Relaxed structures from a DFT study of a C dangling bond (backed by three Si) near the interface of SiO2 on the polar faces of 4H-SiC (model 2)

They can include metastable forms and reference structures, such as a clean host or a free molecule. Learned potentials proposed many of the starting structures, and made any amorphous part.

A periodic cell (C182H15O124Si238, charge -1), relaxed in HSE06:
559
Lattice="10.6704 11.089 0 -11.524 11.089 0 -0.5752 0.4311 25.8088" pbc="T T T"
C -2.274 4.259 0.746
C -5.278 5.077 0.713
C 2.789 5.804 0.737
C -4.025 10.177 0.679
C 7.075 10.175 0.679
C -6.978 10.984 0.697
C 4.12 10.983 0.695
C -9.937 11.718 0.694
C 1.16 11.714 0.694
C -1.844 12.409 0.673
C 9.256 12.412 0.668
C -7.841 13.963 0.719
C 3.261 13.963 0.718
C -2.709 15.351 0.748
C -5.707 16.163 0.713
C 2.365 16.895 0.737
C 0.699 3.568 0.835
C -0.181 6.507 0.789
C -3.138 7.255 0.785
C -6.136 7.999 0.774
C 4.962 7.996 0.776
C 1.96 8.74 0.792
C -0.998 9.476 0.793
C -4.842 13.157 0.785
C 6.258 13.157 0.784
C 0.273 14.655 0.822
C -0.615 17.601 0.791
C -3.567 18.345 0.789
C 1.531 19.832 0.793
C -1.423 20.567 0.791
Si 0.298 1.891 1.326
Si -3.539 5.519 1.349
Si -7.419 9.235 1.327
Si 3.68 9.229 1.325
Si -2.292 10.696 1.308
Si 8.811 10.71 1.304
Si -8.264 12.234 1.344
Si 2.841 12.227 1.348
Si -6.136 14.407 1.331
Si 4.978 14.407 1.332
Si 2.339 4.061 1.364
Si -0.545 4.74 1.387
Si 4.499 6.286 1.357
Si 1.524 7.018 1.392
Si -1.437 7.748 1.386
Si -4.432 8.463 1.378
Si 6.661 8.466 1.381
Si -10.39 10.007 1.352
Si 0.707 9.989 1.353
Si -5.274 11.443 1.361
Si 5.829 11.443 1.359
Si -0.145 12.916 1.356
Si -3.134 13.633 1.357
Si 7.977 13.635 1.351
Si 1.975 15.167 1.393
Si -1.02 15.872 1.415
Si -3.983 16.616 1.358
Si 4.085 17.381 1.361
Si 1.097 18.12 1.395
Si -1.873 18.852 1.39
C 0.267 1.816 3.25
C -3.573 5.527 3.247
C -7.414 9.251 3.233
C 3.683 9.251 3.232
C 0.698 9.99 3.248
C -2.309 10.709 3.218
C 8.787 10.707 3.216
C -5.278 11.442 3.249
C 5.82 11.442 3.247
C -8.26 12.205 3.241
C 2.838 12.204 3.241
C -0.155 12.921 3.249
C -3.135 13.654 3.249
C 7.964 13.654 3.247
C -6.124 14.419 3.232
C 4.971 14.419 3.231
C 0.271 21.077 3.248
C 2.421 4.069 3.274
C -0.599 4.805 3.29
C 4.529 6.277 3.251
C 1.544 7.02 3.276
C -1.44 7.757 3.272
C -4.428 8.489 3.264
C 6.67 8.488 3.266
C 1.978 15.153 3.273
C -1.015 15.883 3.289
C -3.997 16.616 3.252
C 4.099 17.365 3.252
C 1.117 18.109 3.276
C -1.866 18.844 3.274
Si 0.696 3.559 3.851
Si -2.289 4.295 3.877
Si 2.826 5.779 3.885
Si -0.163 6.518 3.89
Si -3.144 7.253 3.874
Si -6.141 8.007 3.864
Si 4.955 8.004 3.863
Si 1.974 8.751 3.867
Si -1.013 9.485 3.86
Si -4.002 10.214 3.869
Si 7.098 10.214 3.868
Si -6.991 10.968 3.866
Si 4.112 10.963 3.866
Si -9.976 11.707 3.873
Si 1.129 11.701 3.877
Si -1.864 12.425 3.865
Si 9.242 12.425 3.861
Si -4.852 13.177 3.859
Si 6.254 13.177 3.858
Si -7.836 13.932 3.873
Si 3.268 13.925 3.876
Si 0.269 14.648 3.89
Si -2.724 15.38 3.883
Si -5.712 16.134 3.868
Si 5.391 16.136 3.867
Si 2.399 16.877 3.888
Si -0.587 17.616 3.893
Si -3.573 18.345 3.878
Si 1.546 19.848 3.867
Si -1.439 20.58 3.859
C -6.143 8 5.749
C 4.954 8.001 5.75
C -1.008 9.488 5.749
C -4.856 13.182 5.75
C 6.24 13.182 5.749
C -1.435 20.577 5.749
C 0.698 3.563 5.764
C -2.298 4.293 5.766
C 2.827 5.782 5.77
C -0.152 6.524 5.773
C -3.143 7.252 5.758
C 1.973 8.751 5.755
C -3.997 10.224 5.751
C 7.099 10.224 5.751
C -6.99 10.966 5.755
C 4.106 10.966 5.754
C -9.969 11.703 5.768
C 1.126 11.705 5.766
C -1.858 12.435 5.753
C 9.236 12.434 5.754
C -7.835 13.917 5.769
C 3.26 13.919 5.768
C 0.271 14.652 5.777
C -2.722 15.383 5.766
C -5.711 16.129 5.757
C 5.386 16.129 5.756
C 2.399 16.869 5.768
C -0.58 17.611 5.772
C -3.571 18.342 5.76
C 1.547 19.839 5.755
Si -0.156 0.121 6.39
Si 1.977 2.339 6.397
Si -1.006 3.069 6.391
Si 4.106 4.554 6.399
Si 1.123 5.285 6.4
Si -1.854 6.014 6.379
Si -4.857 6.763 6.371
Si 6.238 6.764 6.372
Si 3.24 7.506 6.375
Si 0.268 8.249 6.388
Si -2.712 8.986 6.365
Si 8.385 8.989 6.365
Si -5.713 9.729 6.366
Si 5.385 9.728 6.365
Si -8.696 10.472 6.392
Si 2.402 10.469 6.392
Si -0.583 11.206 6.391
Si -3.57 11.958 6.37
Si 7.53 11.959 6.369
Si -6.559 12.688 6.393
Si 4.542 12.687 6.392
Si 1.554 13.424 6.404
Si -1.438 14.157 6.399
Si -4.432 14.903 6.395
Si 6.669 14.902 6.394
Si 3.683 15.644 6.4
Si 0.697 16.379 6.407
Si -2.284 17.106 6.382
Si 2.815 18.597 6.375
Si -0.159 19.342 6.388
C -2.712 8.987 8.246
C -5.713 9.725 8.249
C 5.384 9.725 8.249
C -3.139 20.076 8.246
C -1.007 3.071 8.295
C -4.004 3.818 8.296
C 1.126 5.287 8.304
C -1.843 6.007 8.262
C -4.856 6.761 8.257
C 3.228 7.502 8.256
C 0.267 8.249 8.286
C -8.697 10.469 8.29
C 2.4 10.47 8.289
C -11.684 11.206 8.29
C -0.587 11.206 8.29
C -3.566 11.973 8.252
C 7.53 11.973 8.252
C -6.555 12.688 8.294
C 4.542 12.689 8.292
C -9.545 13.425 8.3
C 1.552 13.425 8.302
C -1.434 14.16 8.297
C -4.43 14.908 8.296
C -7.417 15.645 8.3
C 3.68 15.645 8.299
C 0.699 16.377 8.306
C -2.27 17.096 8.262
C -5.284 17.85 8.258
C 2.802 18.59 8.255
C -0.161 19.337 8.285
Si -3.122 7.239 8.828
Si -6.165 7.985 8.835
Si 4.931 7.986 8.836
Si -3.993 10.245 8.82
Si 7.104 10.246 8.82
Si -3.55 18.33 8.828
Si -1.438 1.353 8.914
Si 0.697 3.566 8.928
Si -2.29 4.299 8.916
Si -5.286 5.049 8.921
Si 2.826 5.789 8.928
Si -0.152 6.522 8.917
Si -9.125 8.742 8.904
Si 1.972 8.741 8.904
Si -1.016 9.476 8.901
Si -6.983 10.956 8.897
Si 4.115 10.956 8.896
Si -9.98 11.702 8.917
Si 1.117 11.701 8.918
Si -1.866 12.44 8.916
Si -4.847 13.184 8.918
Si 6.25 13.184 8.917
Si -7.838 13.92 8.922
Si 3.261 13.92 8.923
Si 0.271 14.655 8.93
Si -2.718 15.389 8.919
Si -5.714 16.138 8.921
Si 2.4 16.878 8.93
Si -0.579 17.612 8.919
Si -1.443 20.567 8.9
C -3.115 7.231 10.673
C -6.176 7.973 10.687
C 4.921 7.973 10.687
C -3.988 10.252 10.663
C 7.108 10.252 10.663
C -3.541 18.32 10.674
C -1.441 1.348 10.816
C 0.695 3.571 10.825
C -2.297 4.303 10.817
C -5.291 5.046 10.826
C 2.825 5.795 10.839
C -0.151 6.529 10.821
C -9.117 8.746 10.795
C 1.98 8.746 10.795
C -1.016 9.472 10.794
C -6.976 10.953 10.785
C 4.121 10.953 10.784
C -9.985 11.703 10.812
C 1.112 11.703 10.812
C -1.867 12.437 10.817
C -4.841 13.18 10.821
C 6.255 13.18 10.82
C -7.837 13.921 10.816
C 3.26 13.921 10.816
C 0.268 14.66 10.825
C -2.724 15.392 10.818
C -5.718 16.135 10.827
C 2.398 16.884 10.839
C -0.578 17.618 10.822
C -1.442 20.561 10.794
Si -4.428 8.488 11.094
Si 6.669 8.488 11.094
Si -0.593 4.804 11.447
Si -3.577 5.562 11.41
Si -1.461 7.745 11.415
Si -7.392 9.215 11.399
Si 3.705 9.215 11.399
Si -10.399 9.968 11.427
Si 0.698 9.967 11.427
Si -2.314 10.697 11.397
Si 8.783 10.698 11.396
Si -5.254 11.433 11.396
Si 5.843 11.433 11.396
Si -8.264 12.185 11.414
Si 2.833 12.185 11.414
Si -1.02 15.893 11.448
Si -4.004 16.651 11.411
Si -1.888 18.834 11.415
Si 0.258 1.853 11.463
Si -2.708 2.579 11.476
Si 2.403 4.065 11.463
Si -6.563 6.29 11.465
Si 4.533 6.29 11.465
Si 1.554 7.044 11.472
Si -0.169 12.942 11.463
Si -3.135 13.667 11.477
Si -6.128 14.4 11.466
Si 4.969 14.4 11.465
Si 1.977 15.154 11.463
Si 1.127 18.134 11.472
C -4.433 8.478 12.817
C 6.664 8.477 12.817
C -0.607 4.819 13.337
C -3.595 5.597 13.306
C -1.496 7.745 13.348
C -7.343 9.208 13.302
C 3.754 9.208 13.302
C -10.397 9.965 13.322
C 0.7 9.965 13.322
C -2.336 10.662 13.294
C 8.761 10.662 13.293
C -5.225 11.401 13.303
C 5.872 11.401 13.302
C -8.255 12.17 13.296
C 2.842 12.17 13.294
C -1.033 15.908 13.337
C -4.021 16.687 13.307
C -1.922 18.834 13.348
C 0.242 1.863 13.386
C -2.697 2.582 13.418
C 2.408 4.068 13.364
C -6.554 6.302 13.448
C 4.543 6.302 13.448
C 1.551 7.085 13.392
C -0.184 12.952 13.386
C -3.122 13.67 13.418
C -6.121 14.377 13.39
C 4.975 14.377 13.388
C 1.981 15.158 13.363
C 1.124 18.174 13.393
Si -3.324 7.429 13.832
Si -4.055 9.971 13.814
Si 7.043 9.971 13.814
Si -6.934 10.942 13.834
Si 4.163 10.942 13.833
Si -3.751 18.518 13.832
Si -0.183 6.548 13.949
Si -5.895 8.067 13.854
Si 5.202 8.067 13.854
Si -1.027 9.457 13.871
Si -9.981 11.703 13.906
Si 1.117 11.702 13.906
Si -7.853 13.881 13.95
Si 3.244 13.881 13.947
Si -0.61 17.638 13.949
Si -1.454 20.547 13.87
Si 0.676 3.61 13.987
Si -2.323 4.373 13.958
Si -5.261 5.042 13.95
Si 2.796 5.812 14.027
Si -9.047 8.83 14.005
Si 2.05 8.829 14.004
Si -1.876 12.35 13.998
Si 9.22 12.35 13.996
Si -4.822 13.11 13.977
Si 6.274 13.111 13.976
Si 0.25 14.699 13.986
Si -2.75 15.461 13.958
Si -5.688 16.131 13.95
Si 2.37 16.902 14.026
C -4.419 8.502 15.127
C 6.679 8.503 15.127
H -10.008 11.698 15.373
H 1.09 11.698 15.372
O -1.122 9.439 15.504
O -6.835 10.876 15.462
O 4.262 10.878 15.461
O -1.552 20.527 15.502
O 0.681 3.879 15.629
O -2.488 4.536 15.597
O -5.088 5.049 15.585
O -0.058 6.42 15.585
O -8.857 9.215 15.641
O 2.241 9.215 15.64
O -1.797 12 15.627
O 9.294 12 15.625
O -4.749 12.968 15.606
O 6.338 12.97 15.605
O -7.932 13.748 15.574
O 3.159 13.747 15.572
O 0.255 14.967 15.628
O -2.915 15.623 15.597
O -5.514 16.143 15.585
O -0.484 17.509 15.586
O 2.494 5.76 15.667
O 2.069 16.848 15.666
Si 1.002 5.37 16.249
H -4.403 8.515 16.211
H 6.695 8.515 16.211
Si 0.577 16.458 16.248
Si -3.785 4.833 16.53
Si -7.908 10.252 16.495
Si 3.19 10.251 16.494
Si -1.501 10.635 16.496
Si 9.592 10.635 16.492
Si -4.212 15.923 16.53
Si -7.945 13.101 17.045
Si 3.143 13.102 17.042
O -8.591 11.593 17.138
O 2.506 11.591 17.139
Si -4.927 13.207 17.192
Si 6.162 13.21 17.191
O -2.77 10.227 17.439
O 8.327 10.227 17.439
O -3.579 6.079 17.512
O -0.253 10.804 17.501
O -4.499 14.712 17.533
O 6.606 14.71 17.534
O -4 17.166 17.515
O -0.681 21.896 17.493
O -7.048 9.523 17.641
O 4.053 9.523 17.638
O -6.449 12.966 17.612
O 4.638 12.983 17.616
O 0.828 5.479 17.845
O 0.406 16.568 17.845
O -8.729 14.147 17.998
O 2.347 14.143 17.99
O -3.994 12.337 18.142
O 7.082 12.326 18.14
O -5.295 7.719 18.481
O 5.805 7.716 18.475
Si -3.172 11.115 18.745
Si 7.923 11.118 18.742
Si 4.505 8.582 18.849
O 0.765 1.812 18.877
Si -4.185 6.632 18.898
Si -6.596 8.584 18.853
O 0.332 12.889 18.903
Si -4.613 17.717 18.899
Si -0.259 11.435 18.98
Si -11.359 11.453 18.965
O -7.804 7.563 19.088
O 3.297 7.561 19.083
Si 1.516 13.849 19.345
Si -9.577 13.855 19.344
Si 0.56 5.404 19.445
Si 0.135 16.491 19.443
O -1.797 11.545 19.471
O 9.298 11.57 19.455
O -2.978 7.428 19.585
O -3.409 18.514 19.59
O -4.75 5.492 19.929
O -0.97 5.75 19.871
O -0.499 8.331 19.948
O -4.05 10.418 19.891
O 7.061 10.416 19.898
O -5.179 16.577 19.929
O -1.395 16.839 19.865
O -0.93 19.425 19.935
O 1.116 3.992 19.952
O -10.452 10.63 20.022
O 0.655 10.615 20.033
O 0.687 15.079 19.953
O -6.333 9.366 20.247
O 4.773 9.366 20.241
O 3.795 5.262 20.31
O 1.425 6.44 20.322
Si -1.585 7.188 20.326
O 3.369 16.352 20.311
O 0.997 17.524 20.327
Si -2.01 18.279 20.319
Si 3.001 6.661 20.375
O -6.214 11.918 20.38
O 4.897 11.914 20.395
O -8.593 13.206 20.435
O 2.516 13.208 20.428
Si 2.572 17.749 20.379
Si -5.403 10.585 20.758
Si 5.706 10.577 20.763
Si -6.294 15.939 20.93
Si 4.806 15.943 20.93
Si -0.256 20.505 20.948
Si 0.179 9.404 20.965
Si -7.172 12.958 21.148
Si 3.935 12.961 21.146
O -6.305 14.333 21.111
O 4.799 14.337 21.109
O -7.62 7.41 21.719
O 3.486 7.413 21.71
O 0.945 19.939 21.843
O -1.922 7.412 21.898
O 1.373 8.836 21.866
O -2.335 18.496 21.895
O -0.988 9.864 21.991
O -1.422 20.955 21.978
O -5.071 10.639 22.345
O 6.041 10.612 22.349
O -5.727 5.445 22.435
O -6.148 16.528 22.435
O -7.53 12.296 22.581
O 3.563 12.311 22.584
Si -8.414 8.428 22.672
Si 2.698 8.417 22.682
Si -1.779 8.737 22.829
Si -2.197 19.824 22.823
O -7.577 9.735 23.094
O 3.526 9.741 23.081
O 7.97 9.342 23.4
O -3.141 9.365 23.377
Si -4.103 10.633 23.643
Si 3.09 11.191 23.642
Si 7.006 10.619 23.651
Si -8.017 11.192 23.65
O 7.749 12.043 23.785
O -3.36 12.065 23.781
O -9.624 11.068 23.893
O 1.477 11.077 23.88
Si -6.033 15.803 23.872
Si 5.076 15.815 23.873
O -4.086 4.23 23.993
O -4.516 15.294 23.979
O -0.412 1.154 24.098
O 2.702 4.948 24.08
O 2.495 7.634 24.07
O -0.926 8.306 24.125
O -0.842 12.257 24.104
O -9.593 13.567 24.122
O -6.953 14.477 24.069
O 4.151 14.482 24.06
O 2.263 16.031 24.083
O 2.008 18.724 24.053
O -1.314 19.384 24.103
O -1.784 3.349 24.168
O -2.124 5.998 24.23
O 0.466 6.1 24.193
O 1.475 13.591 24.153
O -2.183 14.458 24.221
O -2.565 17.094 24.236
O 0.018 17.118 24.26
Si -1.804 1.802 24.613
Si -10.431 12.274 24.65
Si 0.667 12.26 24.647
Si -2.242 12.888 24.616
Si -2.691 4.569 24.716
Si 1.987 6.233 24.713
Si -8.47 14.573 24.688
Si 2.646 14.57 24.682
Si -3.146 15.669 24.716
Si 1.56 17.323 24.712
Si -0.838 6.82 24.773
Si -1.276 17.917 24.775
O -5.899 5.779 25.083
O -4.836 10.378 25.063
O 6.255 10.368 25.065
O -7.371 11.607 25.076
O 3.716 11.62 25.074
O -6.295 16.865 25.083
H -3.728 7.709 25.499
H -6.681 8.417 25.489
H 4.416 8.413 25.491
H 1.353 9.154 25.508
H -1.541 9.855 25.512
H -5.426 13.539 25.501
H 5.68 13.542 25.501
H -0.306 15.109 25.537
H -4.163 18.8 25.502
H 0.925 20.252 25.509
H -1.967 20.952 25.51
